Relaxed structures from a DFT study of these cases:
- an inhibitor layer of CF3COOH (bound by CF3COOH + OH* → C2O2F3* + H2O) on amorphous Al2O3 with 7.2 OH per nm²
- a full inhibitor layer of CF3COOH (bound by CF3COOH + OH* → C2O2F3* + H2O) on amorphous Al2O3 with 7.2 OH per nm²

They can include metastable forms and reference structures, such as a clean host or a free molecule. Learned potentials proposed many of the starting structures, and made any amorphous part.

A slab (Al36H14O61), relaxed in r2SCAN+rVV10 with the first 52 atoms held:
111
Lattice="10.3634 0 0 -0.0736 10.699 0 0 0 30" pbc="T T F"
H 0.559 4.656 6
H 9.607 0.713 6.199
H 5.632 10.403 6.731
O 0.467 5.129 6.829
O 9.748 10.666 6.761
H 9.216 6.821 7.071
O 5.081 10.394 7.52
H 5.85 3.325 7.611
H 1.074 0.032 7.696
O 8.667 6.339 7.703
O 9.895 2.857 7.856
O 7.309 9.059 7.923
O 7.394 1.112 8.008
O 5.21 2.731 8.013
O 2.407 3.369 8.13
Al 9.449 4.684 8.081
Al 1.776 5.05 8.104
O 2.843 6.349 8.106
Al 8.641 10.293 8.097
O 1.708 0.529 8.281
Al 1.059 2.227 8.485
Al 5.694 1.061 8.626
O 7.882 4.029 8.639
O 9.609 8.793 8.656
Al 8.473 2.212 8.85
Al 5.698 9.097 8.78
Al 8.071 7.672 8.858
O 3.776 9.044 9.201
Al 3.864 3.176 9.336
O 0.419 4.942 9.326
O 9.387 0.712 9.424
Al 3.141 7.388 9.432
O 4.031 1.361 9.509
O 6.329 7.542 9.528
Al 2.936 10.63 9.5
O 5.972 10.427 9.972
Al 6.879 4.149 10.114
O 0.801 2.328 10.245
O 5.134 4.168 10.174
Al 10.305 8.272 10.16
O 1.593 7.613 10.329
O 9.011 7.104 10.36
O 7.605 2.534 10.503
O 2.728 4.054 10.619
Al 0.226 0.58 10.739
O 4.096 6.629 10.674
Al 0.954 4.024 10.781
O 1.936 10.629 10.955
O 7.274 5.504 11.122
Al 5.875 6.843 11.183
O 9.971 9.604 11.252
Al 4.009 4.947 11.604
Al 5.878 10.121 11.641
Al 8.894 5.928 11.706
O 10.07 4.554 11.959
Al 8.005 1.816 12.093
Al 1.991 7.278 12.08
O 9.727 1.317 12.2
O 6.367 8.452 12.193
O 4.38 10.545 12.499
O 6.87 0.553 12.584
O 2.477 5.652 12.566
O 5.235 5.974 12.62
O 0.282 7.434 12.671
Al 2.545 10.4 12.687
O 4.49 3.603 12.81
Al 10.099 9.138 12.902
O 2.747 8.531 13.068
O 7.602 3.119 13.177
O 2.297 1.444 13.295
O 8.628 5.929 13.514
O 0.887 10.241 13.526
Al 0.369 1.227 13.714
Al 3.503 2.549 13.797
Al 6.011 3.341 13.812
Al 9.705 4.348 13.835
Al 7.07 8.513 13.871
Al 5.356 0.233 14.038
O 8.819 8.612 13.955
Al 2.26 5.395 14.296
Al 5.144 6.152 14.322
O 0.224 2.89 14.366
O 5.055 1.911 14.497
Al 9.955 7.05 14.459
O 0.561 5.526 14.555
H 1.612 3.336 14.827
O 2.577 3.713 14.803
O 6.499 7.151 14.803
O 6.614 9.987 14.792
O 9.403 0.845 14.925
O 6.037 4.725 14.934
O 3.499 6.551 14.882
Al 2.853 8.346 14.935
O 3.879 10.003 14.904
Al 7.655 5.631 15.101
O 0.991 8.054 15.177
O 8.65 4.156 15.355
Al 8.025 10.661 15.682
Al 9.238 2.508 15.78
O 8.86 6.759 15.945
H 3.897 10.077 15.875
H 0.838 8.375 16.075
O 7.602 1.599 16.299
H 8.565 7.603 16.349
O 3.044 8.601 16.688
O 8.424 9.42 16.831
H 7.068 1.838 17.056
O 10.123 2.423 17.26
H 3.054 7.858 17.289
H 0.168 3.206 17.625
H 8.946 9.661 17.597

A slab (Al36C6F9H11O64), relaxed in r2SCAN+rVV10 with the first 52 atoms held:
126
Lattice="10.3634 0 0 -0.0736 10.699 0 0 0 30" pbc="T T F"
H 0.559 4.656 6
H 9.607 0.713 6.199
H 5.632 10.403 6.731
O 0.467 5.129 6.829
O 9.748 10.666 6.761
H 9.216 6.821 7.071
O 5.081 10.394 7.52
H 5.85 3.325 7.611
H 1.074 0.032 7.696
O 8.667 6.339 7.703
O 9.895 2.857 7.856
O 7.309 9.059 7.923
O 7.394 1.112 8.008
O 5.21 2.731 8.013
O 2.407 3.369 8.13
Al 9.449 4.684 8.081
Al 1.776 5.05 8.104
O 2.843 6.349 8.106
Al 8.641 10.293 8.097
O 1.708 0.529 8.281
Al 1.059 2.227 8.485
Al 5.694 1.061 8.626
O 7.882 4.029 8.639
O 9.609 8.793 8.656
Al 8.473 2.212 8.85
Al 5.698 9.097 8.78
Al 8.071 7.672 8.858
O 3.776 9.044 9.201
Al 3.864 3.176 9.336
O 0.419 4.942 9.326
O 9.387 0.712 9.424
Al 3.141 7.388 9.432
O 4.031 1.361 9.509
O 6.329 7.542 9.528
Al 2.936 10.63 9.5
O 5.972 10.427 9.972
Al 6.879 4.149 10.114
O 0.801 2.328 10.245
O 5.134 4.168 10.174
Al 10.305 8.272 10.16
O 1.593 7.613 10.329
O 9.011 7.104 10.36
O 7.605 2.534 10.503
O 2.728 4.054 10.619
Al 0.226 0.58 10.739
O 4.096 6.629 10.674
Al 0.954 4.024 10.781
O 1.936 10.629 10.955
O 7.274 5.504 11.122
Al 5.875 6.843 11.183
O 9.971 9.604 11.252
Al 4.009 4.947 11.604
Al 5.887 10.123 11.639
Al 8.89 5.936 11.696
O 10.061 4.558 11.939
Al 8.032 1.813 12.11
Al 1.99 7.277 12.07
O 6.373 8.447 12.175
O 9.746 1.283 12.277
O 4.387 10.529 12.502
O 6.87 0.558 12.591
O 2.487 5.658 12.566
O 5.234 5.976 12.623
O 0.284 7.437 12.659
Al 2.542 10.414 12.679
O 4.5 3.599 12.799
Al 10.103 9.143 12.895
O 2.741 8.543 13.045
O 2.313 1.455 13.226
O 7.618 3.141 13.168
O 8.621 5.943 13.493
O 0.878 10.231 13.561
Al 3.514 2.537 13.778
Al 6.018 3.358 13.785
Al 9.682 4.36 13.783
Al 7.083 8.491 13.841
Al 0.424 1.205 13.865
O 8.824 8.623 13.94
Al 5.37 0.221 14.028
Al 2.264 5.413 14.297
Al 5.147 6.157 14.328
O 0.198 2.908 14.354
O 5.078 1.905 14.488
O 0.562 5.515 14.519
Al 9.974 7.049 14.452
H 1.613 3.362 14.76
O 2.582 3.718 14.772
O 6.504 7.151 14.797
O 6.595 9.934 14.778
O 6.05 4.727 14.924
O 3.501 6.591 14.878
Al 2.817 8.357 14.894
O 3.843 9.974 14.912
O 9.135 1 15.128
Al 7.661 5.661 15.103
O 1.014 8.041 15.173
O 8.679 4.201 15.338
O 1.495 1.007 15.738
Al 9.353 2.655 15.822
H 3.758 10.293 15.822
Al 7.953 10.514 15.788
O 8.882 6.755 15.918
H 0.81 8.343 16.098
H 8.631 7.615 16.343
C 1.333 1.687 16.758
O 3.066 8.479 16.764
O 8.581 9.244 16.772
O 6.938 0.753 16.968
O 0.386 2.486 17.02
O 8.18 2.582 17.305
H 9.346 9.339 17.345
F 3.521 1.018 17.389
C 7.232 1.82 17.563
C 2.249 8.611 17.735
O 1.031 8.767 17.675
C 2.39 1.568 17.875
F 5.448 3.185 18.198
F 2.689 2.754 18.389
C 6.302 2.28 18.705
F 1.937 0.776 18.853
C 2.942 8.525 19.116
F 5.607 1.271 19.217
F 3.985 9.363 19.178
F 3.401 7.276 19.3
F 7.003 2.859 19.676
F 2.106 8.815 20.107
